Relaxed structures: P42/mnm IrO2(110) on P21/c Co2Al9(001)

2 cells of IrO2(110) on 1 of Co2Al9(001), with [001] along [100]; the film is strained by −1.7% and −3.0% in the plane and +1.3% along its normal. The learned potential PET-MAD placed the film on the substrate, for up to three pairs of terminations. DFT then relaxed up to 6 Å on each side of the interface, with the rest of the substrate held and the rest of the film rigid, and the same atoms of each slab alone.

The interface (27 Al, 6 Co, 16 Ir and 32 O atoms), relaxed in r2SCAN+rVV10:
81
Lattice="6.127 0 0 0 6.2156 0 0 0 38.4" pbc="T T F"
Al 6.042 0.466 7.014
Al 2.478 1.768 7.122
Al 4.757 3.06 7.094
Al 1.151 4.339 7.189
Al 3.618 5.468 7.569
Co 0.536 2.356 8.409
Al 4.535 1.359 9.148
Al 1.474 0.222 9.183
Al 2.643 3.346 9.347
Al 5.651 4.42 9.364
Co 3.576 5.493 9.993
Al 0.484 2.414 10.943
Al 2.947 1.211 11.349
Al 1.625 4.986 11.403
Al 5.352 6.21 11.356
Al 4.079 3.813 11.698
Co 0.981 0.73 12.739
Al 5.016 1.787 13.313
Al 1.884 2.855 13.373
Al 3.09 5.983 13.639
Al 6.076 4.979 13.672
Co 4.028 3.828 14.155
Al 0.999 0.705 15.172
Al 3.382 1.928 15.555
Al 5.798 3.148 15.564
Al 2.064 4.325 15.608
Al 4.454 5.545 16.033
Co 1.427 2.396 16.784
Al 5.975 0.958 17.782
Al 2.535 0.671 18.195
Al 0.023 3.729 18.283
Al 2.922 3.657 18.257
Co 4.476 5.469 18.391
O 3.049 2.1 19.273
O 5.943 2.116 19.25
O 1.511 0.094 19.808
O 4.522 0.066 20.108
Ir 3.011 5.017 20.434
Ir 6.062 5.04 20.389
Ir 1.443 1.982 20.611
Ir 4.515 1.99 20.66
O 1.451 3.901 20.92
O 4.546 3.908 20.999
O 2.957 1.876 21.863
O 6.066 1.873 21.861
O 2.969 5.292 22.523
O 6.075 5.307 22.522
O 1.455 0.877 23.848
O 4.517 0.88 23.826
Ir 2.981 2.075 23.792
Ir 6.052 2.073 23.791
O 1.453 3.286 23.77
O 4.518 3.282 23.764
Ir 1.456 5.194 23.771
Ir 4.521 5.199 23.754
O 2.989 5.191 25.03
O 6.052 5.191 25.03
O 2.989 2.074 25.744
O 6.052 2.074 25.744
O 1.457 0.171 27.004
O 4.52 0.171 27.004
Ir 1.457 2.075 26.994
Ir 4.52 2.075 26.994
O 1.457 3.977 26.996
O 4.521 3.977 26.996
Ir 2.989 5.182 26.999
Ir 6.053 5.182 26.999
O 2.988 2.072 28.221
O 6.051 2.072 28.221
O 2.987 5.178 28.953
O 6.051 5.178 28.953
Ir 2.987 2.085 30.147
Ir 6.051 2.085 30.147
O 1.456 0.887 30.249
O 4.519 0.887 30.249
Ir 1.456 5.194 30.24
Ir 4.519 5.194 30.24
O 1.456 3.279 30.294
O 4.519 3.279 30.294
O 2.987 5.203 31.426
O 6.051 5.203 31.426

The strained slab of P42/mnm IrO2(110) alone (16 Ir and 32 O atoms), relaxed in r2SCAN+rVV10:
48
Lattice="6.127 0 0 0 6.2156 0 0 0 25.6" pbc="T T F"
O 2.994 2.12 6.744
O 6.058 2.12 6.743
Ir 1.463 2.152 7.944
Ir 4.526 2.152 7.944
O 1.463 4.06 7.896
O 4.527 4.06 7.896
O 1.463 0.245 7.979
O 4.527 0.245 7.979
Ir 2.995 5.264 8.033
Ir 6.058 5.264 8.033
O 2.995 2.139 9.219
O 6.058 2.139 9.219
O 2.995 5.065 9.945
O 6.059 5.064 9.945
O 1.464 0.867 11.137
O 4.527 0.867 11.137
Ir 2.995 2.072 11.173
Ir 6.059 2.072 11.174
O 1.463 3.267 11.218
O 4.527 3.267 11.218
Ir 1.463 5.175 11.189
Ir 4.527 5.175 11.189
O 2.995 5.187 12.441
O 6.059 5.187 12.441
O 2.995 2.07 13.155
O 6.059 2.07 13.155
O 1.463 0.167 14.416
O 4.527 0.167 14.416
Ir 1.463 2.071 14.405
Ir 4.527 2.071 14.405
O 1.464 3.973 14.407
O 4.527 3.973 14.407
Ir 2.996 5.178 14.41
Ir 6.059 5.178 14.41
O 2.994 2.069 15.632
O 6.058 2.069 15.632
O 2.994 5.175 16.364
O 6.057 5.175 16.364
Ir 2.994 2.082 17.558
Ir 6.057 2.082 17.558
O 1.462 0.884 17.66
O 4.526 0.884 17.66
O 1.462 3.276 17.706
O 4.526 3.276 17.706
Ir 1.462 5.19 17.651
Ir 4.526 5.19 17.651
O 2.994 5.2 18.837
O 6.057 5.2 18.837

The interface (27 Al, 6 Co, 16 Ir and 32 O atoms), relaxed in r2SCAN+rVV10:
81
Lattice="6.127 0 0 0 6.2156 0 0 0 38.4" pbc="T T F"
Co 0.541 2.336 7.064
Al 4.911 0.927 7.201
Al 1.907 0.555 7.255
Al 2.31 3.698 7.487
Al 5.255 4.049 7.496
Co 3.601 5.516 8.273
Al 0.497 2.427 9.347
Al 2.998 1.248 9.688
Al 5.331 6.162 9.721
Al 1.662 5.065 9.764
Al 4.024 3.788 10.051
Co 0.986 0.729 11.082
Al 5.015 1.821 11.597
Al 1.908 2.89 11.636
Al 3.09 5.996 11.948
Al 6.107 4.902 11.958
Co 4.002 3.838 12.492
Al 0.958 0.732 13.507
Al 3.376 1.917 13.909
Al 5.77 3.073 13.904
Al 1.994 4.304 13.881
Al 4.529 5.596 14.169
Co 1.522 2.419 15.572
Al 2.227 0.073 15.802
Al 5.639 1.261 15.823
Al 3.58 3.642 15.913
Al 0.278 4.413 16.091
Co 4.435 5.656 16.576
Al 3.586 1.562 17.382
Al 0.957 2.702 18.128
Al 0.036 5.829 18.24
Al 4.608 3.823 18.315
Al 2.768 5.518 18.319
O 0.179 1.224 19.009
O 3.108 0.992 19.067
O 1.632 3.049 19.811
O 4.655 3.041 19.984
Ir 0.081 4.34 20.301
Ir 3.132 4.316 20.36
Ir 4.692 1.119 20.493
Ir 1.628 1.151 20.513
O 1.601 5.448 20.894
O 4.684 5.428 20.916
O 0.087 1.245 21.734
O 3.17 1.185 21.736
O 0.093 3.973 22.424
O 3.144 3.973 22.449
Ir 0.091 0.986 23.68
Ir 3.159 0.981 23.685
O 1.625 2.18 23.737
O 4.686 2.18 23.747
Ir 1.621 4.08 23.67
Ir 4.684 4.078 23.669
O 1.623 5.988 23.65
O 4.689 5.987 23.659
O 0.09 4.083 24.929
O 3.153 4.083 24.929
O 0.09 0.967 25.643
O 3.153 0.967 25.643
Ir 1.621 0.968 26.893
Ir 4.685 0.968 26.893
O 1.622 2.87 26.896
O 4.685 2.87 26.896
Ir 0.09 4.075 26.898
Ir 3.154 4.075 26.898
O 1.621 5.279 26.904
O 4.685 5.279 26.904
O 0.089 0.965 28.12
O 3.152 0.965 28.12
O 0.088 4.071 28.852
O 3.152 4.071 28.852
Ir 0.088 0.978 30.046
Ir 3.152 0.978 30.046
Ir 1.62 4.086 30.139
Ir 4.684 4.086 30.139
O 1.62 5.996 30.148
O 4.684 5.996 30.148
O 1.62 2.172 30.194
O 4.684 2.172 30.194
O 0.088 4.096 31.325
O 3.152 4.096 31.325
